Relaxed crystal structures

ScV2O6 (Cm), relaxed in r2SCAN+U+rVV10:
{"group": "Cm", "cell": {"a": 9.874, "b": 3.515, "c": 6.812, "beta": 102.1}, "sites": [["Sc", "2a", 0, 0, 0], ["V", "2a", 0.2262, 0, 0.6615], ["V", "2a", 0.7495, 0, 0.303], ["O", "2a", 0.0759, 0, 0.728], ["O", "2a", 0.1996, 0, 0.3654], ["O", "2a", 0.3564, 0, 0.8704], ["O", "2a", 0.6072, 0, 0.0776], ["O", "2a", 0.7598, 0, 0.5966], ["O", "2a", 0.9013, 0, 0.2359]]}

YVO3 (Pnma), relaxed in r2SCAN+U+rVV10:
{"group": "Pnma", "cell": {"a": 5.672, "b": 7.512, "c": 5.256}, "sites": [["Y", "4c", 0.0713, 0.25, 0.4806], ["V", "4a", 0, 0, 0], ["O", "4c", 0.4562, 0.25, 0.6139], ["O", "8d", 0.1892, 0.5565, 0.6944]]}

ScVO3 (Pnma), relaxed in r2SCAN+U+rVV10:
{"group": "Pnma", "cell": {"a": 5.331, "b": 7.651, "c": 5.026}, "sites": [["Sc", "4c", 0.0672, 0.25, 0.4791], ["V", "4a", 0, 0, 0], ["O", "4c", 0.4308, 0.25, 0.644], ["O", "8d", 0.1939, 0.5741, 0.6858]]}

ScVO3 (Ibca), relaxed in r2SCAN+U+rVV10:
{"group": "Ibca", "cell": {"a": 9.55, "b": 9.697, "c": 9.551}, "sites": [["V", "8b", 0.25, 0.25, 0.25], ["V", "8c", 0.9667, 0, 0.25], ["Sc", "8d", 0.25, 0.9661, 0], ["Sc", "8e", 0, 0.25, 0.9621], ["O", "16f", 0.3963, 0.1473, 0.3791], ["O", "16f", 0.3799, 0.3899, 0.1619], ["O", "16f", 0.1587, 0.378, 0.3853]]}

V6O11 (P-1), relaxed in r2SCAN+U+rVV10:
{"group": "P-1", "cell": {"a": 5.463, "b": 6.939, "c": 9.599, "alpha": 89.24, "beta": 80.37, "gamma": 72.15}, "sites": [["V", "2i", 0.1776, 0.2992, 0.0695], ["V", "2i", 0.1926, 0.7963, 0.0645], ["V", "2i", 0.2414, 0.3537, 0.4127], ["V", "2i", 0.2368, 0.8565, 0.4209], ["V", "2i", 0.2906, 0.9387, 0.7629], ["V", "2i", 0.2998, 0.4249, 0.7487], ["O", "2i", 0.0096, 0.5945, 0.1096], ["O", "2i", 0.0629, 0.9177, 0.2456], ["O", "2i", 0.0952, 0.1409, 0.4718], ["O", "2i", 0.1246, 0.483, 0.6094], ["O", "2i", 0.1845, 0.6997, 0.8571], ["O", "2i", 0.206, 0.0467, 0.9711], ["O", "2i", 0.3374, 0.2377, 0.2105], ["O", "2i", 0.365, 0.5771, 0.3448], ["O", "2i", 0.4045, 0.8031, 0.5721], ["O", "2i", 0.4419, 0.1433, 0.7048], ["O", "2i", 0.4801, 0.3222, 0.9346]]}
